Relaxed structures: P63/mmc Co(0001) on P-3m1 Mg3Sb2(01-11)

14 cells of Co(0001) on 2 of Mg3Sb2(01-11), with [10-10] along [1-213]; the film is strained by +2.8% and −1.2% in the plane and −0.9% along its normal. The learned potential PET-MAD placed the film on the substrate, for up to three pairs of terminations. DFT then relaxed up to 6 Å on each side of the interface, with the rest of the substrate held and the rest of the film rigid, and the same atoms of each slab alone.

The interface (Co84Mg42Sb28), relaxed in r2SCAN+rVV10:
154
Lattice="-2.2795 8.2143 0 -9.1181 0 0 0 0 48" pbc="T T F"
Sb -6.843 5.274 6.637
Sb -2.284 5.274 6.637
Mg -9.124 5.576 8.116
Mg -4.565 5.576 8.116
Mg -6.845 7.616 8.233
Mg -2.286 7.616 8.233
Mg -6.841 3.302 8.688
Mg -2.282 3.302 8.688
Sb -6.846 0.431 9.523
Sb -2.287 0.431 9.523
Sb -9.121 3.896 10.43
Sb -4.562 3.896 10.43
Mg -9.116 6.615 11.54
Mg -4.557 6.615 11.54
Mg -9.105 1.242 11.738
Mg -4.546 1.242 11.738
Mg -6.84 4.254 11.983
Mg -2.281 4.254 11.983
Sb -6.839 6.788 13.27
Sb -2.28 6.788 13.27
Sb -6.839 2.078 13.69
Sb -2.28 2.078 13.69
Mg -6.839 4.641 15.095
Mg -2.28 4.641 15.095
Mg -9.118 7.591 15.211
Mg -4.559 7.591 15.211
Mg -9.118 2.327 15.327
Mg -4.559 2.327 15.327
Sb -9.118 4.89 16.732
Sb -4.559 4.89 16.732
Sb -9.118 0.18 17.152
Sb -4.559 0.18 17.152
Mg -9.118 2.743 18.557
Mg -4.559 2.743 18.557
Mg -6.839 5.693 18.673
Mg -2.28 5.693 18.673
Mg -6.839 0.429 18.789
Mg -2.28 0.429 18.789
Sb -6.839 2.992 20.194
Sb -2.28 2.992 20.194
Sb -9.118 6.496 20.614
Sb -4.559 6.496 20.614
Mg -6.839 0.845 22.019
Mg -2.279 0.845 22.019
Mg -9.118 3.796 22.135
Mg -4.559 3.796 22.135
Mg -6.839 6.746 22.252
Mg -2.28 6.746 22.252
Sb -9.118 1.094 23.657
Sb -4.559 1.094 23.657
Sb -6.839 4.599 24.076
Sb -2.28 4.599 24.076
Mg -6.785 7.127 25.41
Mg -6.875 1.937 25.454
Mg -2.238 7.203 25.465
Mg -2.435 1.872 25.581
Mg -4.55 4.817 25.689
Mg -9.118 4.9 25.786
Sb -4.562 7.367 26.986
Sb -9.009 7.606 26.974
Sb -9.281 2.559 27.328
Sb -4.64 2.768 27.543
Mg -4.394 0.164 28.935
Mg -3.954 5.317 29.004
Mg -7.014 1.843 29.06
Mg -0.983 0.458 29.151
Mg -2.478 2.84 29.261
Mg -9.005 4.271 29.384
Sb -10.533 6.621 29.371
Sb -6.626 5.552 29.461
Co -11.153 8.173 31.445
Co -6.466 0.557 31.456
Co -4.022 1.184 31.462
Co -1.637 1.718 31.454
Co -8.332 2.311 31.492
Co -5.851 2.895 31.499
Co -5.158 5.255 31.527
Co -2.789 5.802 31.539
Co -6.981 7.083 31.487
Co -4.542 7.617 31.488
Co -3.449 3.515 31.586
Co -10.177 4.041 31.629
Co -7.651 4.606 31.584
Co -9.346 6.364 31.557
Co -1.172 0.343 33.403
Co -7.86 0.927 33.41
Co -5.422 1.52 33.412
Co -2.973 2.116 33.448
Co -6.575 5.65 33.444
Co -10.794 6.803 33.43
Co -8.354 7.399 33.45
Co -5.91 7.994 33.424
Co -9.65 2.68 33.46
Co -7.215 3.261 33.463
Co -4.811 3.876 33.467
Co -2.367 4.475 33.51
Co -9.009 5.033 33.505
Co -4.135 6.237 33.465
Co -6.518 0.561 35.488
Co -4.078 1.144 35.488
Co -1.632 1.725 35.488
Co -8.304 2.317 35.498
Co -5.857 2.897 35.498
Co -3.426 3.486 35.505
Co -10.097 4.071 35.51
Co -7.64 4.663 35.499
Co -5.209 5.254 35.494
Co -2.765 5.847 35.506
Co -9.445 6.426 35.493
Co -7 7.012 35.49
Co -4.561 7.603 35.488
Co -11.235 8.187 35.48
Co -1.206 0.354 37.451
Co -7.882 0.94 37.451
Co -5.44 1.527 37.451
Co -2.997 2.114 37.451
Co -9.673 2.701 37.451
Co -7.231 3.287 37.451
Co -4.788 3.874 37.451
Co -2.346 4.461 37.451
Co -9.022 5.048 37.451
Co -6.579 5.634 37.451
Co -4.137 6.221 37.451
Co -10.813 6.808 37.451
Co -8.37 7.394 37.451
Co -5.928 7.981 37.451
Co -6.471 0.549 39.435
Co -4.028 1.136 39.435
Co -1.586 1.723 39.435
Co -8.262 2.309 39.435
Co -5.82 2.896 39.435
Co -3.377 3.483 39.435
Co -10.053 4.07 39.435
Co -7.611 4.656 39.435
Co -5.168 5.243 39.435
Co -2.726 5.83 39.435
Co -9.402 6.417 39.435
Co -6.959 7.003 39.435
Co -4.517 7.59 39.435
Co -11.193 8.177 39.435
Co -1.206 0.354 41.418
Co -7.882 0.94 41.418
Co -5.44 1.527 41.418
Co -2.997 2.114 41.418
Co -9.673 2.701 41.418
Co -7.231 3.287 41.418
Co -4.788 3.874 41.418
Co -2.346 4.461 41.418
Co -9.022 5.048 41.418
Co -6.579 5.634 41.418
Co -4.137 6.221 41.418
Co -10.813 6.808 41.418
Co -8.37 7.394 41.418
Co -5.928 7.981 41.418

The strained slab of P63/mmc Co(0001) alone (Co84), relaxed in r2SCAN+rVV10:
84
Lattice="-2.2795 8.2143 0 -9.1181 0 0 0 0 23.04" pbc="T T F"
Co -6.512 0.561 6.59
Co -4.07 1.147 6.59
Co -1.627 1.734 6.59
Co -8.303 2.321 6.59
Co -5.861 2.908 6.59
Co -3.418 3.494 6.59
Co -10.094 4.081 6.59
Co -7.652 4.668 6.59
Co -5.21 5.255 6.59
Co -2.767 5.841 6.59
Co -9.443 6.428 6.59
Co -7.001 7.015 6.59
Co -4.558 7.601 6.59
Co -11.234 8.188 6.59
Co -1.215 0.362 8.502
Co -7.891 0.949 8.502
Co -5.449 1.535 8.502
Co -3.006 2.122 8.502
Co -9.682 2.709 8.502
Co -7.24 3.296 8.502
Co -4.797 3.882 8.502
Co -2.355 4.469 8.502
Co -9.031 5.056 8.502
Co -6.588 5.643 8.502
Co -4.146 6.229 8.502
Co -10.822 6.816 8.502
Co -8.379 7.403 8.502
Co -5.937 7.99 8.502
Co -6.522 0.565 10.553
Co -4.08 1.152 10.553
Co -1.637 1.738 10.553
Co -8.313 2.325 10.553
Co -5.871 2.912 10.553
Co -3.428 3.499 10.553
Co -10.104 4.085 10.553
Co -7.662 4.672 10.553
Co -5.219 5.259 10.553
Co -2.777 5.846 10.553
Co -9.453 6.432 10.553
Co -7.011 7.019 10.553
Co -4.568 7.606 10.553
Co -11.244 8.193 10.553
Co -1.233 0.365 12.512
Co -7.909 0.952 12.512
Co -5.466 1.538 12.512
Co -3.024 2.125 12.512
Co -9.7 2.712 12.512
Co -7.257 3.299 12.512
Co -4.815 3.885 12.512
Co -2.373 4.472 12.512
Co -9.048 5.059 12.512
Co -6.606 5.646 12.512
Co -4.164 6.232 12.512
Co -10.839 6.819 12.512
Co -8.397 7.406 12.512
Co -5.955 7.993 12.512
Co -6.497 0.561 14.496
Co -4.055 1.147 14.496
Co -1.613 1.734 14.496
Co -8.288 2.321 14.496
Co -5.846 2.908 14.496
Co -3.404 3.494 14.496
Co -10.079 4.081 14.496
Co -7.637 4.668 14.496
Co -5.195 5.255 14.496
Co -2.752 5.841 14.496
Co -9.428 6.428 14.496
Co -6.986 7.015 14.496
Co -4.543 7.601 14.496
Co -11.219 8.188 14.496
Co -1.233 0.365 16.479
Co -7.909 0.952 16.479
Co -5.466 1.538 16.479
Co -3.024 2.125 16.479
Co -9.7 2.712 16.479
Co -7.257 3.299 16.479
Co -4.815 3.885 16.479
Co -2.373 4.472 16.479
Co -9.048 5.059 16.479
Co -6.606 5.646 16.479
Co -4.164 6.232 16.479
Co -10.839 6.819 16.479
Co -8.397 7.406 16.479
Co -5.955 7.993 16.479
